Relaxed structures: C2/m Al2O3(100) on Pbam Bi2Al4O9(100)

6 cells of Al2O3(100) on 2 of Bi2Al4O9(100), with [010] along [001]; the film is strained by −2.2% and −3.7% in the plane and +3.3% along its normal. The learned potential PET-MAD placed the film on the substrate, for up to three pairs of terminations. DFT then relaxed up to 6 Å on each side of the interface, with the rest of the substrate held and the rest of the film rigid, and the same atoms of each slab alone.

The interface (136 Al, 20 Bi and 234 O atoms), relaxed in r2SCAN+rVV10:
390
Lattice="5.6766 0 0 0 16.2032 0 0 0 60.48" pbc="T T F"
Bi 0.001 1.065 7.817
Bi 0.001 9.166 7.817
O 0.001 7.503 9.03
O 0.001 15.604 9.03
O 1.371 1.789 9.141
O 4.304 1.779 9.145
O 1.371 9.891 9.141
O 4.304 9.881 9.145
O 2.837 7.452 9.231
O 2.837 15.554 9.231
Al 2.838 2.262 9.914
Al 2.838 10.364 9.914
Al 1.436 7.83 10.195
Al 4.241 7.832 10.192
Al 1.436 15.932 10.195
Al 4.241 15.933 10.192
O 2.837 3.84 10.535
O 2.837 11.942 10.535
O 2.834 0.953 11.235
O 2.834 9.054 11.235
O 5.676 0.478 11.268
O 1.448 6.399 11.337
O 4.227 6.402 11.337
O 5.676 8.58 11.268
O 1.448 14.501 11.337
O 4.227 14.503 11.337
Al 2.839 5.299 11.46
Al 2.839 13.4 11.46
Bi 0 2.693 11.586
Bi 0 10.794 11.586
Bi 5.676 6.749 12.861
Bi 5.676 14.851 12.861
Al 2.837 1.318 13.006
O 0 4.592 13.049
Al 2.837 9.42 13.006
O 0 12.694 13.049
O 2.838 4.758 13.129
O 2.838 12.86 13.129
O 1.407 2.356 13.185
O 4.268 2.356 13.182
O 1.407 10.458 13.185
O 4.268 10.458 13.182
O 2.838 0 14.15
Al 1.477 4.051 14.15
Al 4.199 4.051 14.15
O 2.838 8.102 14.15
Al 1.477 12.152 14.15
Al 4.199 12.152 14.15
O 1.421 5.721 15.124
O 4.256 5.721 15.124
O 1.421 13.822 15.124
O 4.256 13.822 15.124
O 2.838 3.345 15.207
O 2.838 11.447 15.207
O 0 3.496 15.251
Al 2.838 6.788 15.295
O 0 11.598 15.251
Al 2.838 14.89 15.295
Bi 0 1.337 15.434
Bi 0 9.439 15.434
Bi 0 5.388 16.713
Bi 0 13.49 16.713
Al 2.838 2.737 16.853
O 2.838 7.396 16.94
O 0 7.547 16.896
Al 2.838 10.839 16.853
O 2.838 15.497 16.94
O 0 15.649 16.896
O 1.421 1.67 17.024
O 4.256 1.67 17.024
O 1.421 9.771 17.024
O 4.256 9.771 17.024
Al 1.477 0 17.998
Al 4.199 0 17.998
O 2.838 4.051 17.998
Al 1.477 8.102 17.998
Al 4.199 8.102 17.998
O 2.838 12.152 17.998
O 1.421 6.432 18.971
O 4.256 6.432 18.971
O 1.421 14.533 18.971
O 4.256 14.533 18.971
O 0 0.554 19.099
O 2.838 0.706 19.055
Al 2.838 5.364 19.142
O 0 8.656 19.099
O 2.838 8.807 19.055
Al 2.838 13.466 19.142
Bi 0 2.713 19.282
Bi 0 10.815 19.282
Bi 0 6.764 20.561
Bi 0 14.866 20.561
Al 2.838 1.313 20.701
O 0 4.605 20.744
Al 2.838 9.415 20.701
O 0 12.707 20.744
O 2.838 4.757 20.788
O 2.838 12.858 20.788
O 1.421 2.381 20.872
O 4.256 2.381 20.872
O 1.421 10.482 20.872
O 4.256 10.482 20.872
O 2.838 0 21.845
Al 1.477 4.051 21.845
Al 4.199 4.051 21.845
O 2.838 8.102 21.845
Al 1.477 12.152 21.845
Al 4.199 12.152 21.845
O 1.397 5.74 22.799
O 4.266 5.761 22.829
O 1.398 13.837 22.792
O 4.267 13.855 22.82
O 2.843 3.346 22.858
O 2.843 11.44 22.863
O 5.665 3.513 22.955
Al 2.819 6.783 23.001
O 5.665 11.612 22.96
Al 2.821 14.876 22.985
Bi 0.001 1.358 23.129
Bi 0.003 9.453 23.167
Bi 5.67 5.414 24.419
Bi 5.67 13.503 24.407
Al 2.896 2.814 24.522
Al 2.897 10.91 24.531
O 4.228 1.648 24.66
O 1.457 1.775 24.651
O 4.231 9.748 24.695
O 1.458 9.875 24.688
O 0.042 15.73 24.715
O 2.763 7.141 24.786
O 0.043 7.635 24.751
O 2.771 15.241 24.764
O 3.05 4.272 25.43
O 3.051 12.379 25.424
Al 1.471 0.352 25.742
Al 4.271 0.214 25.834
Al 1.47 8.451 25.794
Al 4.283 8.31 25.889
Al 2.853 5.825 26.101
Al 2.855 13.932 26.086
O 4.341 14.553 26.742
O 2.844 0.62 26.768
O 4.338 6.446 26.762
O 2.851 8.728 26.809
O 0.075 0.584 26.956
O 1.408 6.016 27.011
O 0.081 8.663 27.022
O 1.409 14.131 26.991
Bi 0.069 15.104 28.135
Bi 0.064 6.952 28.202
O 1.391 8.373 30.918
O 4.241 8.375 30.921
O 1.396 2.988 30.956
O 4.235 2.988 30.956
O 1.393 5.398 30.954
O 4.238 5.397 30.951
O 1.397 10.787 30.972
O 4.235 10.789 30.971
O 1.399 13.785 30.967
O 4.233 13.784 30.964
O 1.398 16.189 30.995
O 4.234 16.188 30.999
Al 2.815 4.18 31.178
Al 5.654 4.174 31.193
Al 2.816 9.585 31.152
Al 5.654 9.595 31.176
Al 2.817 14.984 31.218
Al 5.653 14.981 31.235
Al 1.398 1.499 31.885
Al 4.234 1.499 31.885
Al 1.397 6.895 31.881
Al 4.234 6.895 31.877
Al 1.399 12.285 31.883
Al 4.233 12.286 31.884
O 2.816 1.517 32.93
O 5.654 1.515 32.928
O 2.817 6.912 32.917
O 5.653 6.912 32.919
O 2.816 12.308 32.928
O 5.654 12.309 32.924
O 2.816 4.171 33.015
O 5.654 4.168 33.022
O 2.816 9.55 33
O 5.654 9.553 33.01
O 2.816 14.96 33.044
O 5.654 14.959 33.05
Al 1.398 4.191 34.017
Al 4.233 4.191 34.017
Al 1.399 9.586 34.005
Al 4.232 9.586 34.004
Al 1.399 14.99 34.04
Al 4.233 14.991 34.04
Al 2.816 1.426 34.836
Al 5.654 1.426 34.835
Al 2.816 6.825 34.834
Al 5.654 6.825 34.833
Al 2.816 12.218 34.835
Al 5.654 12.217 34.834
O 1.397 0.275 34.898
O 4.235 0.275 34.899
O 1.397 5.674 34.887
O 4.234 5.674 34.888
O 1.397 11.065 34.885
O 4.234 11.065 34.884
O 1.397 2.746 35.022
O 4.234 2.745 35.022
O 1.397 8.143 35.018
O 4.234 8.144 35.018
O 1.397 13.537 35.029
O 4.235 13.537 35.029
O 2.816 1.596 36.808
O 5.654 1.596 36.808
O 2.816 6.997 36.808
O 5.654 6.997 36.808
O 2.816 12.398 36.808
O 5.654 12.398 36.808
Al 1.397 2.925 36.982
Al 4.235 2.925 36.982
O 2.816 4.083 36.964
O 5.654 4.083 36.964
Al 1.397 8.326 36.982
Al 4.235 8.326 36.982
O 2.816 9.484 36.964
O 5.654 9.484 36.964
Al 1.397 13.727 36.982
Al 4.235 13.727 36.982
O 2.816 14.885 36.964
O 5.654 14.885 36.964
Al 2.815 0.164 37.85
Al 5.653 0.164 37.85
Al 2.815 5.565 37.85
Al 5.653 5.565 37.85
Al 2.815 10.966 37.85
Al 5.653 10.966 37.85
O 1.395 0.201 38.862
O 4.234 0.201 38.862
O 1.397 2.785 38.865
O 4.236 2.785 38.865
O 1.395 5.602 38.862
O 4.234 5.602 38.862
O 1.397 8.187 38.865
O 4.236 8.187 38.865
O 1.395 11.004 38.862
O 4.234 11.004 38.862
O 1.397 13.588 38.865
O 4.236 13.588 38.865
Al 2.817 2.821 39.877
Al 5.655 2.821 39.877
Al 2.817 8.222 39.877
Al 5.655 8.222 39.877
Al 2.817 13.623 39.877
Al 5.655 13.623 39.877
Al 1.396 0.062 40.745
Al 4.234 0.062 40.745
Al 1.396 5.463 40.745
Al 4.234 5.463 40.745
Al 1.396 10.864 40.745
Al 4.234 10.864 40.745
O 2.816 4.306 40.761
O 5.654 4.306 40.761
O 2.816 9.707 40.761
O 5.654 9.707 40.761
O 2.816 15.108 40.761
O 5.654 15.108 40.761
O 2.816 1.39 40.92
O 5.654 1.39 40.92
O 2.816 6.791 40.92
O 5.654 6.791 40.92
O 2.816 12.192 40.92
O 5.654 12.192 40.92
O 1.396 0.224 42.697
O 4.235 0.224 42.697
O 1.396 5.625 42.697
O 4.235 5.625 42.697
O 1.396 11.026 42.697
O 4.235 11.026 42.697
Al 2.816 1.553 42.872
Al 5.654 1.553 42.872
O 1.397 2.71 42.853
O 4.235 2.71 42.853
Al 2.816 6.954 42.872
Al 5.654 6.954 42.872
O 1.397 8.111 42.853
O 4.235 8.111 42.853
Al 2.816 12.355 42.872
Al 5.654 12.355 42.872
O 1.397 13.512 42.853
O 4.235 13.512 42.853
Al 1.395 4.193 43.74
Al 4.234 4.193 43.74
Al 1.395 9.594 43.74
Al 4.234 9.594 43.74
Al 1.395 14.995 43.74
Al 4.234 14.995 43.74
O 2.817 1.413 44.754
O 5.655 1.413 44.754
O 2.814 4.23 44.752
O 5.653 4.23 44.752
O 2.817 6.814 44.754
O 5.655 6.814 44.754
O 2.814 9.631 44.752
O 5.653 9.631 44.752
O 2.817 12.215 44.754
O 5.655 12.215 44.754
O 2.814 15.032 44.752
O 5.653 15.032 44.752
Al 1.397 1.449 45.766
Al 4.236 1.449 45.766
Al 1.397 6.85 45.766
Al 4.236 6.85 45.766
Al 1.397 12.251 45.766
Al 4.236 12.251 45.766
Al 2.815 4.09 46.635
Al 5.654 4.09 46.635
Al 2.815 9.492 46.635
Al 5.654 9.492 46.635
Al 2.815 14.893 46.635
Al 5.654 14.893 46.635
O 1.396 2.934 46.651
O 4.235 2.934 46.651
O 1.396 8.335 46.651
O 4.235 8.335 46.651
O 1.396 13.736 46.651
O 4.235 13.736 46.651
O 1.397 0.018 46.809
O 4.235 0.018 46.809
O 1.397 5.419 46.809
O 4.235 5.419 46.809
O 1.397 10.82 46.809
O 4.235 10.82 46.809
O 2.813 4.272 48.583
O 5.652 4.272 48.583
O 2.813 9.673 48.583
O 5.652 9.673 48.583
O 2.813 15.074 48.583
O 5.652 15.074 48.583
O 2.814 1.343 48.708
O 5.652 1.343 48.708
O 2.814 6.744 48.708
O 5.652 6.744 48.708
O 2.814 12.145 48.708
O 5.652 12.145 48.708
Al 1.395 0.191 48.779
Al 4.233 0.191 48.779
Al 1.395 5.592 48.779
Al 4.233 5.592 48.779
Al 1.395 10.993 48.779
Al 4.233 10.993 48.779
Al 2.813 2.825 49.581
Al 5.651 2.825 49.581
Al 2.813 8.226 49.581
Al 5.651 8.226 49.581
Al 2.813 13.627 49.581
Al 5.651 13.627 49.581
O 1.394 2.856 50.579
O 4.232 2.856 50.579
O 1.394 8.257 50.579
O 4.232 8.257 50.579
O 1.394 13.658 50.579
O 4.232 13.658 50.579
O 1.396 0.103 50.685
O 4.234 0.103 50.685
O 1.396 5.504 50.685
O 4.234 5.504 50.685
O 1.396 10.905 50.685
O 4.234 10.905 50.685
Al 2.815 0.122 51.732
Al 5.653 0.122 51.732
Al 2.815 5.523 51.732
Al 5.653 5.523 51.732
Al 2.815 10.924 51.732
Al 5.653 10.924 51.732
Al 1.395 2.832 52.406
Al 4.233 2.832 52.406
Al 1.395 8.233 52.406
Al 4.233 8.233 52.406
Al 1.395 13.634 52.406
Al 4.233 13.634 52.406
O 2.814 1.629 52.638
O 5.652 1.629 52.638
O 2.814 7.03 52.638
O 5.652 7.03 52.638
O 2.814 12.431 52.638
O 5.652 12.431 52.638
O 2.813 4.029 52.662
O 5.651 4.029 52.662
O 2.813 9.43 52.662
O 5.651 9.43 52.662
O 2.813 14.831 52.662
O 5.651 14.831 52.662

The strained slab of C2/m Al2O3(100) alone (96 Al and 144 O atoms), relaxed in r2SCAN+rVV10:
240
Lattice="5.6766 0 0 0 16.2032 0 0 0 35.84" pbc="T T F"
O 1.396 2.991 7.06
O 4.234 2.991 7.06
O 1.396 5.397 7.087
O 4.234 5.397 7.087
O 1.396 8.392 7.061
O 4.234 8.392 7.061
O 1.396 10.799 7.087
O 4.234 10.799 7.087
O 1.396 13.794 7.06
O 4.234 13.793 7.06
O 1.396 16.199 7.087
O 4.235 16.199 7.086
Al 2.815 4.19 7.312
Al 5.654 4.19 7.312
Al 2.815 9.592 7.311
Al 5.654 9.592 7.311
Al 2.815 14.993 7.312
Al 5.654 14.993 7.312
Al 1.396 1.5 7.993
Al 4.235 1.5 7.993
Al 1.396 6.901 7.993
Al 4.234 6.901 7.993
Al 1.396 12.303 7.993
Al 4.235 12.303 7.993
O 2.815 1.518 9.037
O 5.654 1.518 9.036
O 2.815 6.92 9.037
O 5.654 6.92 9.037
O 2.816 12.321 9.037
O 5.654 12.321 9.037
O 2.815 4.167 9.141
O 5.654 4.167 9.141
O 2.815 9.568 9.14
O 5.654 9.568 9.14
O 2.815 14.969 9.141
O 5.654 14.969 9.141
Al 1.396 4.196 10.137
Al 4.234 4.196 10.137
Al 1.396 9.597 10.137
Al 4.234 9.597 10.137
Al 1.396 14.998 10.137
Al 4.234 14.998 10.137
Al 2.815 1.429 10.946
Al 5.654 1.429 10.946
Al 2.815 6.83 10.946
Al 5.654 6.83 10.946
Al 2.816 12.231 10.946
Al 5.654 12.231 10.946
O 1.396 0.278 11.005
O 4.235 0.278 11.005
O 1.396 5.679 11.005
O 4.234 5.679 11.005
O 1.396 11.08 11.005
O 4.235 11.08 11.005
O 1.396 2.748 11.136
O 4.235 2.748 11.136
O 1.396 8.149 11.136
O 4.235 8.149 11.136
O 1.396 13.55 11.136
O 4.235 13.55 11.136
O 2.816 1.603 12.92
O 5.654 1.603 12.92
O 2.816 7.004 12.92
O 5.654 7.004 12.92
O 2.816 12.405 12.92
O 5.654 12.405 12.92
Al 1.397 2.932 13.094
Al 4.236 2.932 13.094
O 2.816 4.089 13.076
O 5.654 4.089 13.076
Al 1.397 8.333 13.094
Al 4.236 8.333 13.094
O 2.816 9.49 13.076
O 5.654 9.49 13.076
Al 1.397 13.734 13.094
Al 4.236 13.734 13.094
O 2.816 14.892 13.076
O 5.654 14.892 13.076
Al 2.815 0.171 13.962
Al 5.653 0.171 13.962
Al 2.815 5.572 13.962
Al 5.653 5.572 13.962
Al 2.815 10.973 13.962
Al 5.653 10.973 13.962
O 1.396 0.208 14.974
O 4.234 0.208 14.974
O 1.398 2.792 14.976
O 4.236 2.792 14.976
O 1.396 5.609 14.974
O 4.234 5.609 14.974
O 1.398 8.193 14.976
O 4.236 8.193 14.976
O 1.396 11.01 14.974
O 4.234 11.01 14.974
O 1.398 13.594 14.976
O 4.236 13.594 14.976
Al 2.817 2.828 15.989
Al 5.655 2.828 15.989
Al 2.817 8.229 15.989
Al 5.655 8.229 15.989
Al 2.817 13.63 15.989
Al 5.655 13.63 15.989
Al 1.396 0.068 16.857
Al 4.235 0.068 16.857
O 2.816 4.313 16.873
O 5.654 4.313 16.873
Al 1.396 5.469 16.857
Al 4.235 5.469 16.857
O 2.816 9.714 16.873
O 5.654 9.714 16.873
Al 1.396 10.87 16.857
Al 4.235 10.87 16.857
O 2.816 15.115 16.873
O 5.654 15.115 16.873
O 2.816 1.397 17.032
O 5.654 1.397 17.032
O 2.816 6.797 17.032
O 5.654 6.797 17.032
O 2.816 12.199 17.032
O 5.654 12.199 17.032
O 1.397 0.23 18.809
O 4.235 0.23 18.809
O 1.397 5.631 18.809
O 4.235 5.631 18.809
O 1.397 11.033 18.809
O 4.235 11.033 18.809
Al 2.816 1.559 18.984
Al 5.655 1.559 18.984
O 1.397 2.717 18.965
O 4.235 2.717 18.965
Al 2.816 6.96 18.984
Al 5.655 6.96 18.984
O 1.397 8.118 18.965
O 4.235 8.118 18.965
Al 2.816 12.361 18.984
Al 5.655 12.361 18.984
O 1.397 13.519 18.965
O 4.235 13.519 18.965
Al 1.396 4.2 19.852
Al 4.234 4.2 19.852
Al 1.396 9.601 19.852
Al 4.234 9.601 19.852
Al 1.396 15.002 19.852
Al 4.234 15.002 19.852
O 2.817 1.42 20.866
O 5.655 1.42 20.866
O 2.815 4.237 20.864
O 5.653 4.237 20.864
O 2.817 6.821 20.866
O 5.655 6.821 20.866
O 2.815 9.638 20.864
O 5.653 9.638 20.864
O 2.817 12.222 20.866
O 5.655 12.222 20.866
O 2.815 15.039 20.864
O 5.653 15.039 20.864
Al 1.398 1.456 21.878
Al 4.236 1.456 21.878
Al 1.398 6.857 21.878
Al 4.236 6.857 21.878
Al 1.398 12.258 21.878
Al 4.236 12.258 21.878
Al 2.816 4.097 22.747
Al 5.654 4.097 22.747
Al 2.816 9.498 22.747
Al 5.654 9.498 22.747
Al 2.816 14.899 22.747
Al 5.654 14.899 22.747
O 1.397 2.941 22.762
O 4.235 2.941 22.762
O 1.397 8.342 22.762
O 4.235 8.342 22.762
O 1.397 13.743 22.762
O 4.235 13.743 22.762
O 1.397 0.024 22.921
O 4.235 0.024 22.921
O 1.397 5.425 22.921
O 4.235 5.425 22.921
O 1.397 10.826 22.921
O 4.235 10.826 22.921
O 2.814 4.279 24.694
O 5.652 4.279 24.694
O 2.814 9.68 24.694
O 5.652 9.68 24.694
O 2.814 15.081 24.694
O 5.652 15.081 24.694
O 2.814 1.35 24.819
O 5.652 1.35 24.819
O 2.814 6.751 24.819
O 5.652 6.751 24.819
O 2.814 12.152 24.819
O 5.652 12.152 24.819
Al 1.395 0.198 24.891
Al 4.234 0.198 24.891
Al 1.395 5.599 24.891
Al 4.234 5.599 24.891
Al 1.395 11 24.891
Al 4.234 11 24.891
Al 2.813 2.831 25.693
Al 5.652 2.831 25.693
Al 2.813 8.232 25.693
Al 5.652 8.232 25.693
Al 2.813 13.633 25.693
Al 5.652 13.633 25.693
O 1.394 2.863 26.691
O 4.232 2.863 26.691
O 1.394 8.264 26.691
O 4.232 8.264 26.691
O 1.394 13.665 26.691
O 4.232 13.665 26.691
O 1.396 0.11 26.797
O 4.234 0.11 26.797
O 1.396 5.511 26.797
O 4.234 5.511 26.797
O 1.396 10.912 26.797
O 4.234 10.912 26.797
Al 2.815 0.129 27.843
Al 5.654 0.129 27.843
Al 2.815 5.53 27.843
Al 5.654 5.53 27.843
Al 2.815 10.931 27.843
Al 5.654 10.931 27.843
Al 1.395 2.839 28.518
Al 4.233 2.839 28.518
Al 1.395 8.24 28.518
Al 4.233 8.24 28.518
Al 1.395 13.641 28.518
Al 4.233 13.641 28.518
O 2.814 1.636 28.75
O 5.652 1.636 28.75
O 2.813 4.035 28.774
O 5.652 4.035 28.774
O 2.814 7.037 28.75
O 5.652 7.037 28.75
O 2.813 9.437 28.774
O 5.652 9.437 28.774
O 2.814 12.438 28.75
O 5.652 12.438 28.75
O 2.813 14.838 28.774
O 5.652 14.838 28.774
